Relaxed structures: Pnma La2TiO5(001) on Pnma SrH2(100)

2 cells of La2TiO5(001) on 3 of SrH2(100), with [010] along [010]; the film is strained by −0.6% and −2.2% in the plane and +1.7% along its normal. The learned potential PET-MAD placed the film on the substrate, for up to three pairs of terminations. DFT then relaxed up to 6 Å on each side of the interface, with the rest of the substrate held and the rest of the film rigid, and the same atoms of each slab alone.

The strained slab of Pnma La2TiO5(001) alone (32 La, 80 O and 16 Ti atoms), relaxed in r2SCAN+rVV10:
128
Lattice="3.8313 0 0 0 21.8595 0 0 0 38.4" pbc="T T F"
O 2.868 1.582 7.241
O 2.868 12.515 7.241
La 0.954 3.141 7.345
La 0.954 14.073 7.347
O 2.87 3.938 8.449
O 2.87 14.87 8.452
Ti 2.869 1.264 9.088
O 0.953 1.762 9.143
Ti 2.869 12.194 9.088
O 0.953 12.693 9.143
O 2.869 10.469 9.546
O 2.869 21.398 9.547
O 2.868 7.675 10.344
La 0.953 8.998 10.255
O 2.868 18.605 10.344
La 0.953 19.927 10.255
O 2.869 2.146 10.832
O 2.869 13.075 10.832
La 0.953 3.582 10.956
La 0.953 14.512 10.957
O 2.868 4.94 11.688
O 2.869 15.869 11.688
Ti 2.869 6.703 11.973
O 0.953 7.236 12.03
Ti 2.869 17.633 11.973
O 0.953 18.165 12.03
O 0.953 10.2 12.231
O 0.953 21.13 12.231
La 2.869 0.703 12.721
La 2.869 11.633 12.721
O 0.953 2.266 13.018
O 0.953 13.196 13.018
O 2.869 7.097 13.829
O 2.869 18.026 13.829
La 0.952 8.646 14.145
La 0.952 19.576 14.145
O 2.869 10.038 14.622
O 2.869 20.968 14.622
O 2.869 2.027 14.862
Ti 0.954 2.545 14.901
O 2.869 12.957 14.862
Ti 0.954 13.475 14.901
O 0.953 4.225 15.424
O 0.953 15.155 15.424
La 2.867 5.715 15.925
La 2.867 16.645 15.925
O 0.953 7.101 16.07
O 0.953 18.031 16.07
O 0.953 1.635 16.577
O 0.953 12.564 16.577
La 2.868 0.248 16.721
La 2.868 11.178 16.721
O 0.953 9.69 17.224
O 0.953 20.62 17.224
Ti 0.955 8.011 17.747
Ti 0.955 18.941 17.747
O 2.87 7.493 17.79
O 2.87 18.423 17.79
O 2.87 4.58 18.025
O 2.87 15.51 18.025
La 0.953 3.183 18.498
La 0.953 14.112 18.498
O 2.869 1.636 18.814
O 2.869 12.566 18.814
O 0.954 7.718 19.617
O 0.954 18.648 19.617
La 2.869 6.169 19.93
La 2.869 17.099 19.93
O 0.952 4.775 20.403
O 0.952 15.705 20.403
O 0.953 1.858 20.64
O 0.953 12.788 20.64
Ti 2.868 1.337 20.681
Ti 2.868 12.267 20.681
O 2.869 10.584 21.194
O 2.869 21.514 21.194
La 0.955 9.098 21.715
La 0.955 20.028 21.715
O 2.87 7.71 21.858
O 2.87 18.64 21.858
O 2.869 2.241 22.364
O 2.869 13.171 22.364
La 0.954 3.632 22.504
La 0.954 14.561 22.504
O 2.869 5.119 23.019
O 2.869 16.049 23.019
Ti 2.867 6.801 23.537
Ti 2.867 17.73 23.537
O 0.953 7.32 23.576
O 0.953 18.25 23.576
O 0.95 10.236 23.82
O 0.95 21.166 23.82
La 2.868 0.705 24.293
La 2.868 11.635 24.293
O 0.953 2.251 24.607
O 0.953 13.181 24.607
O 2.868 7.158 25.39
O 2.868 18.087 25.39
La 0.952 8.651 25.71
La 0.952 19.581 25.71
O 2.868 10.11 26.252
O 2.868 21.04 26.252
O 2.869 2.142 26.392
Ti 0.955 2.652 26.444
O 2.869 13.071 26.392
Ti 0.955 13.582 26.444
O 0.95 4.42 26.649
O 0.95 15.35 26.649
La 2.865 5.649 27.49
La 2.865 16.579 27.49
O 0.955 7.184 27.686
O 0.955 18.114 27.686
O 0.954 1.668 28.054
O 0.954 12.598 28.054
La 2.869 0.412 28.231
La 2.869 11.341 28.231
O 0.956 9.82 28.95
O 0.956 20.75 28.95
Ti 0.958 8.096 29.309
Ti 0.958 19.026 29.309
O 2.875 7.683 29.398
O 2.875 18.613 29.398
O 2.776 4.786 29.607
O 2.776 15.716 29.607
O 0.959 7.313 31.133
O 0.959 18.243 31.133
La 2.872 6.106 31.185
La 2.872 17.036 31.185
